Relaxed structures from a DFT study of Cu substituting for Sc at the coincidence interface of Al3Sc(111) with N-terminated TiN(111)

They can include metastable forms and reference structures, such as a clean host or a free molecule. Learned potentials proposed many of the starting structures, and made any amorphous part.

A periodic cell (Al81CuSc26), relaxed in r2SCAN:
108
Lattice="12.2598 0 0 0 12.2598 0 0 0 12.2598" pbc="T T T"
Al 1.998 0.002 2.03
Al 6.101 0.002 2.039
Al 10.242 0 1.971
Al 4.054 2.04 2.03
Al 8.154 2.035 2.025
Al 12.228 1.985 1.975
Al 2.004 4.079 2.028
Al 6.102 4.087 2.038
Al 10.195 4.074 2.024
Al 4.054 6.133 2.039
Al 8.146 6.132 2.038
Al 12.23 6.132 2.04
Al 2.002 8.188 2.028
Al 6.101 8.177 2.038
Al 10.194 8.188 2.024
Al 4.05 10.225 2.029
Al 8.151 10.228 2.026
Al 12.226 10.28 1.974
Sc 4.061 0.002 4.082
Sc 8.143 0.002 4.08
Sc 12.227 0.001 4.104
Al 2.003 2.037 4.069
Al 6.101 2.047 4.081
Al 10.196 2.033 4.067
Sc 4.046 4.081 4.072
Sc 8.154 4.077 4.069
Sc 12.229 4.087 4.078
Al 2.011 6.132 4.082
Al 6.101 6.132 4.075
Al 10.185 6.132 4.077
Sc 4.045 8.184 4.072
Sc 8.153 8.186 4.069
Sc 12.228 8.176 4.078
Al 2.003 10.227 4.068
Al 6.101 10.217 4.08
Al 10.195 10.23 4.067
Al 2.017 0.002 6.124
Al 6.103 0.002 6.123
Al 10.181 0.002 6.122
Al 4.056 2.047 6.123
Al 8.146 2.046 6.123
Al 12.229 2.05 6.123
Al 2.011 4.09 6.123
Al 6.101 4.083 6.123
Al 10.186 4.085 6.122
Al 4.052 6.133 6.123
Al 8.149 6.131 6.123
Al 12.226 6.132 6.123
Al 2.011 8.175 6.124
Al 6.101 8.182 6.123
Al 10.185 8.179 6.123
Al 4.056 10.218 6.123
Al 8.145 10.217 6.123
Al 12.229 10.214 6.123
Sc 12.229 0.003 8.141
Sc 4.059 0.003 8.164
Sc 8.141 0.002 8.166
Al 2.003 2.038 8.177
Al 6.101 2.047 8.165
Al 10.195 2.033 8.18
Sc 4.046 4.081 8.175
Sc 8.155 4.077 8.177
Sc 12.228 4.088 8.168
Al 2.011 6.133 8.164
Al 6.101 6.132 8.171
Al 10.186 6.133 8.168
Sc 4.045 8.185 8.175
Sc 8.154 8.186 8.177
Sc 12.227 8.177 8.168
Al 2.002 10.227 8.178
Al 6.101 10.218 8.166
Al 10.195 10.231 8.178
Al 1.996 0.004 10.217
Al 6.102 0.002 10.207
Al 4.052 2.04 10.215
Al 8.152 2.035 10.221
Al 2.004 4.078 10.218
Al 6.101 4.088 10.208
Al 10.195 4.075 10.222
Al 4.055 6.133 10.207
Al 8.147 6.132 10.208
Al 12.228 6.133 10.206
Al 2.002 8.188 10.218
Al 6.099 8.178 10.207
Al 10.194 8.187 10.222
Al 4.049 10.225 10.216
Al 8.149 10.228 10.22
Al 10.24 0.002 10.274
Al 12.229 1.985 10.271
Al 12.227 10.28 10.273
Cu 0.441 0.021 12.256
Sc 4.076 0.003 12.253
Sc 8.118 0.001 12.253
Al 2.004 2.046 12.251
Al 6.102 2.049 12.253
Al 10.237 1.984 12.253
Sc 4.063 4.094 12.253
Sc 8.141 4.091 12.253
Sc 12.228 4.115 12.252
Al 2.017 6.133 12.253
Al 6.102 6.132 12.253
Al 10.18 6.131 12.253
Sc 12.227 8.149 12.254
Sc 4.06 8.172 12.253
Sc 8.138 8.172 12.253
Al 1.995 10.227 12.253
Al 6.1 10.215 12.253
Al 10.233 10.276 12.254

A periodic cell (Al54CuN48Sc17Ti36), relaxed in r2SCAN with the first 36 atoms held:
156
Lattice="8.6688 5.0049 0 -8.6688 5.0049 0 2.8896 -1.6683 21.8474" pbc="T T T"
Ti 1.438 -0.829 17.757
Ti -2.889 1.67 17.79
Ti -0.014 1.67 17.79
Ti 2.89 1.67 17.79
Ti 5.765 1.67 17.79
Ti -4.341 4.185 17.79
Ti -1.451 4.177 17.757
Ti 1.438 4.185 17.79
Ti 4.328 4.176 17.757
Ti 7.218 4.185 17.79
Ti 0.001 6.675 17.79
Ti 2.876 6.675 17.79
N 0.024 -0.012 19.089
N 2.853 -0.012 19.089
N -1.451 2.543 19.089
N 4.328 2.543 19.089
N -2.866 4.993 19.089
N -0.037 4.993 19.089
N 2.913 4.993 19.089
N 5.742 4.993 19.089
N 1.438 7.548 19.089
N -4.341 2.508 19.23
N 1.438 2.508 19.23
N 7.218 2.508 19.23
Al 1.438 0.788 20.223
Al -5.83 3.368 20.223
Al -2.852 3.368 20.223
Al -0.051 3.368 20.223
Al 2.928 3.368 20.223
Al 5.728 3.368 20.223
Al 8.707 3.368 20.223
Al -1.451 5.793 20.223
Al 4.328 5.793 20.223
Sc -1.451 0.84 20.412
Sc 4.328 0.84 20.412
Sc 1.438 5.845 20.412
Sc -1.454 0.841 0.829
Al 1.437 0.831 0.846
Al -5.796 3.349 0.845
Al -2.889 3.349 0.847
Al -0.018 3.349 0.84
Al 2.89 3.349 0.848
Al 5.764 3.349 0.846
Sc -4.342 5.846 0.844
Al -1.452 5.836 0.846
Sc 1.437 5.845 0.83
Al 4.327 5.835 0.842
Al 0.002 8.355 0.841
Al -2.894 1.676 3.219
Al -0.012 1.673 3.219
Al 2.882 1.676 3.236
Sc -7.233 4.177 3.201
Al -4.343 4.177 3.237
Sc -1.453 4.178 3.203
Al 1.438 4.183 3.221
Sc 4.326 4.177 3.2
Al 7.214 4.184 3.22
Al -2.899 6.68 3.237
Al -0.002 6.676 3.22
Al 2.878 6.68 3.22
Al 0.004 0.019 5.586
Al -1.47 2.515 5.587
Sc 1.408 2.528 5.588
Al 4.325 2.454 5.638
Al -5.74 5.043 5.642
Al -2.949 5.043 5.644
Al -0.02 5.023 5.587
Al 2.877 4.997 5.586
Al 5.775 4.997 5.586
Sc -1.423 7.533 5.588
Al 1.454 7.521 5.586
Sc 4.327 7.484 5.588
Sc -1.45 0.842 7.944
Al 0.004 3.337 7.942
Al -2.953 3.409 7.95
Sc 1.436 5.85 7.946
Al 4.327 5.864 7.942
Al -0.018 8.343 7.94
Al 1.528 0.862 7.953
Al 2.911 3.258 7.953
Al 5.744 3.261 7.953
Al -5.727 3.415 7.952
Al -1.538 5.866 7.954
Cu -4.315 5.838 8.361
Sc -1.432 4.168 10.212
Sc 4.326 4.205 10.212
Sc 1.417 9.172 10.214
Al -0.041 1.648 10.391
Al -2.853 1.661 10.392
Al 2.888 1.674 10.369
Al -4.342 4.183 10.374
Al 1.445 4.224 10.391
Al 7.209 4.225 10.391
Al -2.899 6.68 10.374
Al 0.029 6.652 10.391
Al 2.84 6.666 10.39
N 1.429 2.518 11.412
N 7.228 2.518 11.411
N 4.328 7.506 11.413
N -0.041 0.028 11.534
N 2.924 0.033 11.475
N -1.45 2.473 11.533
N 4.328 2.464 11.474
N -2.937 5.037 11.478
N 0.027 5.033 11.533
N 2.849 5.033 11.534
N 5.807 5.034 11.532
N 1.438 7.477 11.533
Ti 1.443 0.831 12.823
Ti 4.327 0.842 12.835
Ti -0.011 3.346 12.832
Ti 2.896 3.343 12.822
Ti 5.76 3.345 12.824
Ti 8.667 3.346 12.831
Ti -5.791 3.353 12.824
Ti -2.89 3.354 12.823
Ti -1.457 5.835 12.824
Ti 4.328 5.841 12.831
Ti -1.453 0.841 12.861
Ti 1.439 5.847 12.861
N 1.437 -0.828 14.049
N -1.45 4.177 14.049
N 4.327 4.179 14.049
N -2.902 1.68 14.063
N 0.001 1.677 14.063
N 2.879 1.677 14.056
N 5.776 1.677 14.056
N -4.341 4.174 14.057
N 1.44 4.17 14.063
N 7.216 4.17 14.063
N -0.015 6.682 14.063
N 2.888 6.686 14.064
Ti -0.004 0.008 15.31
Ti 2.885 0.007 15.302
Ti -4.341 2.51 15.307
Ti -1.454 2.511 15.309
Ti 1.439 2.509 15.308
Ti 4.328 2.507 15.302
Ti 7.216 2.509 15.308
Ti -2.897 5.012 15.302
Ti -0.01 5.014 15.31
Ti 2.884 5.008 15.308
Ti 5.772 5.008 15.31
Ti 1.441 7.516 15.309
N -1.452 0.841 16.567
N 1.44 0.847 16.552
N 4.328 0.84 16.567
N -5.779 3.341 16.553
N -2.902 3.341 16.553
N 0 3.339 16.553
N 2.878 3.338 16.553
N 5.778 3.339 16.553
N 8.656 3.339 16.553
N 1.439 5.845 16.566
N -1.453 5.852 16.553
N 4.328 5.854 16.553

A periodic cell (Al54CuN48Sc17Ti36), relaxed in r2SCAN with the first 36 atoms held:
156
Lattice="8.6688 5.0049 0 -8.6688 5.0049 0 2.8896 -1.6683 21.8474" pbc="T T T"
Ti 1.438 -0.829 17.757
Ti -2.889 1.67 17.79
Ti -0.014 1.67 17.79
Ti 2.89 1.67 17.79
Ti 5.765 1.67 17.79
Ti -4.341 4.185 17.79
Ti -1.451 4.177 17.757
Ti 1.438 4.185 17.79
Ti 4.328 4.176 17.757
Ti 7.218 4.185 17.79
Ti 0.001 6.675 17.79
Ti 2.876 6.675 17.79
N 0.024 -0.012 19.089
N 2.853 -0.012 19.089
N -1.451 2.543 19.089
N 4.328 2.543 19.089
N -2.866 4.993 19.089
N -0.037 4.993 19.089
N 2.913 4.993 19.089
N 5.742 4.993 19.089
N 1.438 7.548 19.089
N -4.341 2.508 19.23
N 1.438 2.508 19.23
N 7.218 2.508 19.23
Al 1.438 0.788 20.223
Al -5.83 3.368 20.223
Al -2.852 3.368 20.223
Al -0.051 3.368 20.223
Al 2.928 3.368 20.223
Al 5.728 3.368 20.223
Al 8.707 3.368 20.223
Al -1.451 5.793 20.223
Al 4.328 5.793 20.223
Sc -1.451 0.84 20.412
Sc 4.328 0.84 20.412
Sc 1.438 5.845 20.412
Sc -1.453 0.842 0.824
Al 1.438 0.831 0.841
Al -5.797 3.349 0.838
Al -2.889 3.349 0.845
Al -0.016 3.349 0.844
Al 2.891 3.349 0.841
Al 5.763 3.349 0.84
Sc -4.341 5.845 0.825
Al -1.452 5.836 0.845
Sc 1.436 5.844 0.825
Al 4.327 5.836 0.841
Al 0.001 8.353 0.842
Al -2.894 1.673 3.214
Al -0.011 1.673 3.214
Al 2.888 1.672 3.212
Sc -7.232 4.177 3.196
Al -4.342 4.18 3.215
Sc -1.452 4.177 3.214
Al 1.438 4.181 3.216
Sc 4.327 4.177 3.196
Al 7.216 4.184 3.211
Al -2.901 6.678 3.214
Al -0.003 6.678 3.215
Al 2.876 6.676 3.211
Al -0.012 0.009 5.57
Sc -4.343 2.509 5.582
Al -1.452 2.514 5.592
Sc 1.439 2.509 5.583
Al 4.327 2.505 5.57
Al -5.783 5.014 5.571
Al -2.894 5.009 5.592
Al -0.011 5.01 5.593
Al 2.878 5.014 5.57
Al 5.776 5.014 5.57
Sc -1.452 7.515 5.582
Al 1.437 7.51 5.57
Al 1.43 0.867 7.942
Al -5.758 3.336 7.945
Al 2.858 3.337 7.941
Al 5.791 3.322 7.945
Al 4.335 5.872 7.941
Al -0.025 8.328 7.942
Al -2.908 3.336 7.95
Al 0.007 3.335 7.952
Sc 7.218 5.823 7.958
Sc -4.361 5.857 7.959
Al -1.452 5.862 7.95
Sc 1.458 5.857 7.96
Cu -1.449 4.183 9.742
Sc -7.232 4.179 10.229
Sc 4.326 4.18 10.229
Al -2.797 1.704 10.417
Al -0.105 1.705 10.416
Al 2.925 1.652 10.401
Al 7.216 4.228 10.4
Al -4.269 4.252 10.418
Al 1.364 4.252 10.418
Al -2.921 6.584 10.416
Al 0.019 6.583 10.418
Al 2.842 6.658 10.399
N -4.323 2.523 11.358
N 1.421 2.523 11.359
N 7.218 2.493 11.358
N -0.041 0.024 11.527
N 2.914 0.03 11.526
N 4.325 2.475 11.526
N 2.852 5.035 11.527
N 5.806 5.03 11.526
N 1.442 7.479 11.527
N -1.451 2.478 11.569
N -2.926 5.032 11.57
N 0.024 5.032 11.569
Ti 1.429 0.836 12.828
Ti 5.764 3.339 12.828
Ti 8.672 3.339 12.828
Ti -5.785 3.354 12.828
Ti -2.868 3.36 12.811
Ti -0.034 3.359 12.812
Ti 2.883 3.355 12.828
Ti -1.452 5.815 12.812
Ti 4.337 5.842 12.828
Ti 4.298 0.859 12.873
Ti 7.217 5.813 12.873
Ti 1.468 5.863 12.874
N 1.438 -0.827 14.049
N 4.328 4.178 14.048
N -2.898 1.681 14.058
N -0.006 1.681 14.058
N 2.867 1.684 14.068
N 5.778 1.674 14.058
N -4.337 4.174 14.059
N -1.451 4.178 14.052
N 1.434 4.174 14.059
N 7.217 4.159 14.068
N -0.012 6.679 14.058
N 2.899 6.69 14.069
Ti -0.007 0.006 15.308
Ti 2.882 0.008 15.309
Ti -1.451 2.509 15.303
Ti 1.443 2.507 15.308
Ti 4.326 2.509 15.309
Ti 7.218 2.515 15.31
Ti -2.896 5.012 15.304
Ti -0.006 5.013 15.304
Ti 2.885 5.013 15.31
Ti 5.773 5.01 15.309
Ti 1.441 7.515 15.309
Ti 4.324 7.511 15.309
N -1.451 0.841 16.567
N 1.437 0.847 16.554
N 4.328 0.84 16.567
N -5.779 3.341 16.555
N -2.902 3.339 16.553
N 0 3.339 16.553
N 2.877 3.341 16.555
N 5.778 3.339 16.555
N 8.658 3.339 16.554
N 1.439 5.846 16.567
N -1.451 5.854 16.553
N 4.33 5.852 16.555

A periodic cell (Al54CuN48Sc17Ti36), relaxed in r2SCAN with the first 36 atoms held:
156
Lattice="8.6688 5.0049 0 -8.6688 5.0049 0 2.8896 -1.6683 21.8474" pbc="T T T"
Ti 1.438 -0.829 17.757
Ti -2.889 1.67 17.79
Ti -0.014 1.67 17.79
Ti 2.89 1.67 17.79
Ti 5.765 1.67 17.79
Ti -4.341 4.185 17.79
Ti -1.451 4.177 17.757
Ti 1.438 4.185 17.79
Ti 4.328 4.176 17.757
Ti 7.218 4.185 17.79
Ti 0.001 6.675 17.79
Ti 2.876 6.675 17.79
N 0.024 -0.012 19.089
N 2.853 -0.012 19.089
N -1.451 2.543 19.089
N 4.328 2.543 19.089
N -2.866 4.993 19.089
N -0.037 4.993 19.089
N 2.913 4.993 19.089
N 5.742 4.993 19.089
N 1.438 7.548 19.089
N -4.341 2.508 19.23
N 1.438 2.508 19.23
N 7.218 2.508 19.23
Al 1.438 0.788 20.223
Al -5.83 3.368 20.223
Al -2.852 3.368 20.223
Al -0.051 3.368 20.223
Al 2.928 3.368 20.223
Al 5.728 3.368 20.223
Al 8.707 3.368 20.223
Al -1.451 5.793 20.223
Al 4.328 5.793 20.223
Sc -1.451 0.84 20.412
Sc 4.328 0.84 20.412
Sc 1.438 5.845 20.412
Al 1.433 0.828 0.824
Al -5.798 3.347 0.825
Al -2.891 3.348 0.832
Al -0.024 3.347 0.826
Al 5.758 3.346 0.823
Al 2.891 3.35 0.823
Sc -4.346 5.84 0.816
Al -1.457 5.829 0.827
Sc 1.437 5.845 0.816
Al 4.325 5.835 0.827
Sc 7.209 5.845 0.816
Al 0.002 8.353 0.823
Al -0.024 1.668 3.191
Al 2.877 1.675 3.176
Al -4.345 4.164 3.201
Sc -1.45 4.178 3.182
Al 1.427 4.176 3.181
Sc 4.323 4.162 3.156
Al 7.214 4.173 3.176
Al -2.911 6.668 3.191
Al -0.012 6.671 3.18
Al 2.885 6.682 3.191
Al 5.76 6.683 3.2
Sc 1.422 9.185 3.155
Al -1.442 2.503 5.544
Sc 1.43 2.506 5.544
Al -2.898 5.023 5.544
Al 2.827 5 5.475
Al 5.818 5.006 5.475
Al -5.771 5.054 5.476
Sc -1.46 7.509 5.544
Al 1.399 7.474 5.475
Al 4.322 2.515 5.566
Al -0.02 5.005 5.59
Al 8.664 5.005 5.565
Sc 4.319 7.51 5.635
Al 4.322 5.455 7.63
Al 2.539 8.537 7.632
Al 1.361 0.91 7.943
Al 5.794 3.241 7.948
Al 2.833 3.268 7.946
Al -2.603 3.512 7.851
Sc -4.371 5.786 7.94
Sc 1.511 5.887 7.95
Sc 7.15 5.85 7.94
Al -0.098 8.343 7.948
Al 0.018 3.388 7.998
Al -1.402 5.844 7.995
Cu 4.237 7.461 8.762
Sc -7.214 4.169 10.2
Sc 4.326 4.201 10.199
Al -0.117 1.712 10.411
Al 2.926 1.653 10.397
Al 7.217 4.228 10.397
Al 1.351 4.251 10.419
Al -2.922 6.569 10.411
Al 0.013 6.572 10.419
Al -2.798 1.728 10.489
Al -4.249 4.239 10.488
Al 2.833 6.653 10.52
N 1.419 2.523 11.363
N 7.217 2.49 11.363
N -0.037 0.023 11.511
N 2.916 0.024 11.527
N 4.325 2.48 11.51
N 2.857 5.03 11.545
N 5.802 5.036 11.527
N 1.441 7.486 11.543
N -4.322 2.524 11.569
N -1.448 2.462 11.607
N -2.938 5.041 11.607
N 0.049 5.046 11.597
Ti 1.427 0.84 12.826
Ti 5.766 3.335 12.826
Ti 8.668 3.34 12.829
Ti -2.852 3.369 12.834
Ti -0.037 3.365 12.798
Ti 2.882 3.351 12.829
Ti -1.448 5.808 12.796
Ti 4.3 0.866 12.88
Ti -5.784 3.364 12.864
Ti 4.345 5.838 12.863
Ti 7.224 5.811 12.88
Ti 1.461 5.86 12.897
N 1.432 -0.821 14.059
N -2.891 1.679 14.077
N -0.003 1.683 14.061
N 2.863 1.686 14.073
N 5.781 1.675 14.06
N -4.335 4.181 14.078
N -1.442 4.184 14.06
N 1.436 4.171 14.065
N 4.329 4.17 14.058
N 7.217 4.156 14.074
N -0.013 6.682 14.064
N 2.9 6.691 14.089
Ti -0.005 0.002 15.31
Ti 2.878 0.015 15.321
Ti -1.446 2.509 15.312
Ti 1.444 2.508 15.312
Ti 4.324 2.513 15.311
Ti 7.22 2.515 15.312
Ti -2.893 5.017 15.312
Ti -0.007 5.012 15.304
Ti 2.888 5.012 15.323
Ti 5.777 5.003 15.321
Ti 1.441 7.519 15.322
Ti 4.324 7.512 15.324
N -1.45 0.84 16.57
N 1.434 0.85 16.558
N 4.328 0.842 16.57
N -5.779 3.344 16.561
N -2.899 3.341 16.559
N 0.002 3.341 16.557
N 2.877 3.339 16.559
N 5.779 3.335 16.558
N 8.656 3.34 16.559
N 1.439 5.846 16.57
N -1.449 5.854 16.557
N 4.332 5.851 16.56

A periodic cell (Al54N48Sc18Ti36), relaxed in r2SCAN with the first 36 atoms held:
156
Lattice="8.6688 5.0049 0 -8.6688 5.0049 0 2.8896 -1.6683 21.8474" pbc="T T T"
Ti 1.438 -0.829 17.757
Ti -2.889 1.67 17.79
Ti -0.014 1.67 17.79
Ti 2.89 1.67 17.79
Ti 5.765 1.67 17.79
Ti -4.341 4.185 17.79
Ti -1.451 4.177 17.757
Ti 1.438 4.185 17.79
Ti 4.328 4.176 17.757
Ti 7.218 4.185 17.79
Ti 0.001 6.675 17.79
Ti 2.876 6.675 17.79
N 0.024 -0.012 19.089
N 2.853 -0.012 19.089
N -1.451 2.543 19.089
N 4.328 2.543 19.089
N -2.866 4.993 19.089
N -0.037 4.993 19.089
N 2.913 4.993 19.089
N 5.742 4.993 19.089
N 1.438 7.548 19.089
N -4.341 2.508 19.23
N 1.438 2.508 19.23
N 7.218 2.508 19.23
Al 1.438 0.788 20.223
Al -5.83 3.368 20.223
Al -2.852 3.368 20.223
Al -0.051 3.368 20.223
Al 2.928 3.368 20.223
Al 5.728 3.368 20.223
Al 8.707 3.368 20.223
Al -1.451 5.793 20.223
Al 4.328 5.793 20.223
Sc -1.451 0.84 20.412
Sc 4.328 0.84 20.412
Sc 1.438 5.845 20.412
Sc -1.45 0.845 0.809
Al 1.44 0.831 0.817
Al -5.792 3.352 0.817
Al -2.883 3.353 0.82
Al -0.02 3.35 0.82
Al 2.902 3.357 0.81
Al 5.763 3.351 0.816
Sc -4.338 5.847 0.809
Al -1.453 5.831 0.82
Sc 1.439 5.847 0.805
Al 4.332 5.838 0.821
Al 0.014 8.36 0.809
Sc -7.243 4.191 3.132
Sc 4.334 4.161 3.133
Al -2.912 1.694 3.187
Al -0.026 1.673 3.188
Al 2.884 1.681 3.157
Al -4.333 4.155 3.187
Sc -1.436 4.186 3.162
Al 1.437 4.179 3.159
Al 7.222 4.177 3.156
Al -2.907 6.664 3.187
Al -0.005 6.679 3.157
Al 2.904 6.693 3.17
Al 2.807 5.006 5.402
Al 5.866 5.024 5.404
Al -5.733 5.086 5.405
Al 1.394 7.456 5.404
Al -1.421 2.523 5.521
Sc 1.445 2.511 5.522
Al -2.868 5.032 5.521
Sc -1.449 7.521 5.521
Al 0.007 0.011 5.57
Al 4.338 2.52 5.568
Al 0.008 5.021 5.566
Sc 4.321 7.511 5.655
Al -6.307 3.653 7.506
Al 4.336 5.241 7.504
Al -2.457 3.596 7.855
Sc -4.38 5.692 7.945
Sc 7.066 5.891 7.946
Al 1.291 0.963 7.966
Al 2.824 3.191 7.959
Al 5.804 3.155 7.97
Al 0.089 3.424 7.963
Al -1.335 5.889 7.961
Sc 1.575 5.924 7.959
Al -0.168 8.373 7.961
Sc 4.19 7.435 8.827
Sc 4.323 4.243 10.178
Sc 1.491 9.148 10.179
Al -0.056 1.682 10.432
Al 2.909 1.684 10.415
Al 1.313 4.208 10.438
Al 7.237 4.198 10.415
Al -2.915 6.636 10.432
Al -0.044 6.558 10.438
Al -2.649 1.658 10.503
Al -4.234 4.402 10.503
Al 2.628 6.535 10.571
N -4.341 2.511 11.127
N 1.421 2.516 11.402
N 7.213 2.494 11.402
N 2.91 0.045 11.545
N 4.321 2.498 11.515
N 5.818 5.018 11.545
N 8.646 5.014 11.517
N -1.407 2.458 11.624
N 0.033 5.036 11.615
N 2.833 4.987 11.585
N -2.92 5.079 11.623
N 1.39 7.486 11.584
Ti 1.43 0.824 12.84
Ti 2.887 3.349 12.846
Ti 5.755 3.344 12.84
Ti 8.67 3.344 12.846
Ti -5.774 3.354 12.836
Ti -2.869 3.36 12.802
Ti -0.047 3.36 12.821
Ti -1.457 5.802 12.82
Ti 4.341 5.851 12.836
Ti 4.299 0.877 12.899
Ti 1.439 5.847 12.934
Ti 7.234 5.805 12.9
N 1.443 -0.833 14.06
N -2.898 1.682 14.065
N -0.001 1.677 14.072
N 2.863 1.685 14.085
N 5.777 1.679 14.073
N -4.336 4.174 14.065
N -1.456 4.175 14.063
N 1.43 4.165 14.08
N 4.326 4.185 14.059
N 7.216 4.155 14.085
N -0.021 6.679 14.079
N 2.901 6.691 14.084
Ti 2.882 0.008 15.31
Ti -1.457 2.506 15.302
Ti 1.442 2.507 15.319
Ti 4.323 2.51 15.332
Ti 7.218 2.514 15.321
Ti -2.902 5.009 15.302
Ti -0.006 5.012 15.335
Ti 2.888 5.016 15.317
Ti 5.773 5.011 15.312
Ti 8.661 5.008 15.331
Ti 1.445 7.516 15.316
Ti 4.324 7.511 15.322
N -1.452 0.841 16.571
N 1.44 0.846 16.561
N 4.327 0.838 16.571
N -5.777 3.342 16.56
N -2.902 3.34 16.557
N -0.003 3.335 16.56
N 2.875 3.343 16.562
N 5.778 3.341 16.561
N 8.658 3.337 16.562
N 1.44 5.847 16.574
N -1.457 5.852 16.56
N 4.332 5.854 16.56

A slab (Al54CuN48Sc17Ti36), relaxed in r2SCAN with the first 36 atoms held:
156
Lattice="8.6688 5.0049 0 -8.6688 5.0049 0 0 0 33.49" pbc="T T F"
Ti -2.889 1.67 12.505
Ti -0.014 1.67 12.505
Ti 2.89 1.67 12.505
Ti -7.231 4.176 12.472
Ti -4.341 4.185 12.505
Ti -1.452 4.176 12.472
Ti 1.438 4.185 12.505
Ti 4.328 4.176 12.472
Ti 7.217 4.185 12.505
Ti -2.904 6.675 12.505
Ti 0.001 6.675 12.505
Ti 2.876 6.675 12.505
N -1.452 2.543 13.804
N 4.328 2.543 13.804
N -8.645 4.993 13.804
N -5.816 4.993 13.804
N -2.866 4.993 13.804
N -0.037 4.993 13.804
N 2.913 4.993 13.804
N 5.742 4.993 13.804
N 1.438 7.548 13.804
N -4.341 2.508 13.945
N 1.438 2.508 13.945
N -1.451 7.513 13.945
Al -5.83 3.368 14.939
Al -2.852 3.368 14.939
Al -0.051 3.368 14.939
Al 2.928 3.368 14.939
Al 5.728 3.368 14.939
Al -7.231 5.793 14.939
Al -1.451 5.793 14.939
Al 4.328 5.793 14.939
Al 0.038 8.373 14.939
Sc -1.452 0.84 15.127
Sc -4.341 5.845 15.127
Sc 1.438 5.845 15.127
N -0.006 0.004 6.503
N -4.341 2.507 6.504
N -1.451 2.507 6.503
N 1.439 2.507 6.504
N 4.328 2.507 6.503
N -5.786 5.009 6.503
N -2.896 5.009 6.503
N -0.006 5.009 6.503
N 2.884 5.009 6.503
N 5.773 5.009 6.503
N -1.451 7.512 6.504
N 1.439 7.512 6.503
Ti -1.451 0.839 7.33
Ti 1.439 0.838 7.332
Ti -5.786 3.341 7.332
Ti -2.895 3.341 7.332
Ti -0.006 3.341 7.332
Ti 2.884 3.341 7.332
Ti 5.773 3.341 7.332
Ti -4.341 5.843 7.33
Ti -1.451 5.843 7.332
Ti 1.439 5.844 7.33
Ti 4.328 5.843 7.332
Ti -0.006 8.346 7.332
N -2.896 1.673 8.868
N -0.007 1.673 8.868
N 2.884 1.673 8.868
N -7.23 4.176 8.867
N -4.341 4.176 8.869
N -1.451 4.176 8.867
N 1.439 4.176 8.869
N 4.328 4.176 8.867
N 7.218 4.176 8.869
N -2.896 6.678 8.868
N -0.006 6.678 8.868
N 2.883 6.678 8.868
Ti -0.008 0.007 10.025
Ti -4.341 2.508 10.033
Ti -1.451 2.506 10.025
Ti 1.439 2.508 10.033
Ti 4.328 2.506 10.025
Ti -5.783 5.011 10.025
Ti -2.897 5.012 10.025
Ti -0.004 5.011 10.025
Ti 2.882 5.012 10.025
Ti 5.775 5.011 10.025
Ti -1.451 7.513 10.033
Ti 1.439 7.511 10.025
N -1.451 0.84 11.29
N 1.438 0.844 11.277
N -5.782 3.34 11.276
N -2.9 3.34 11.277
N -0.002 3.34 11.276
N 2.879 3.34 11.277
N 5.777 3.34 11.276
N -4.341 5.845 11.29
N -1.451 5.849 11.277
N 1.438 5.845 11.29
N 4.328 5.849 11.277
N -0.01 8.345 11.277
Al -2.904 1.681 17.404
Al 0.003 1.682 17.404
Al 2.874 1.682 17.406
Sc -7.23 4.178 17.383
Al -4.341 4.166 17.399
Sc -1.451 4.178 17.383
Al 1.438 4.166 17.403
Sc 4.328 4.177 17.383
Al -2.886 6.687 17.4
Al -0.014 6.686 17.404
Al 2.893 6.686 17.4
Al -1.451 9.171 17.4
Al -0.008 0.008 19.771
Sc -4.341 2.512 19.753
Al -1.453 2.512 19.772
Sc 1.437 2.51 19.764
Al 4.33 2.515 19.773
Al -5.789 5.011 19.771
Al -2.894 5.013 19.767
Al -0.008 5.014 19.771
Al 2.885 5.016 19.769
Al 5.77 5.014 19.77
Sc -1.451 7.517 19.753
Al 1.438 7.519 19.768
Al 1.437 0.845 22.146
Sc -1.445 0.852 22.143
Al -2.892 3.347 22.124
Al -0.007 3.349 22.144
Al 2.885 3.349 22.137
Al 5.768 3.35 22.127
Al -5.788 3.351 22.122
Al -1.451 5.85 22.127
Sc 1.437 5.847 22.135
Al 4.327 5.847 22.127
Sc -4.344 5.853 22.132
Al -0.007 8.358 22.126
Al -2.866 1.676 24.536
Al -4.366 4.221 24.529
Sc -1.496 4.204 24.454
Sc 4.354 4.204 24.46
Al 7.226 4.221 24.534
Al -2.939 6.684 24.532
Al 0.008 6.654 24.535
Al 2.855 6.655 24.533
Sc 1.432 9.145 24.455
Al 0.012 1.696 24.636
Al 2.885 1.67 24.551
Al 1.428 4.194 24.557
Cu 1.751 2.687 26.605
Sc -4.369 2.525 26.815
Sc -1.468 7.513 26.818
Al -1.469 2.468 26.895
Al 0.033 4.996 26.903
Al 2.845 5.042 26.944
Al 8.608 5.039 26.897
Al -5.795 5.088 26.899
Al -4.342 7.491 26.948
Al -2.948 5.039 26.971
Al 5.787 5.041 26.994
Al 1.416 7.482 26.977
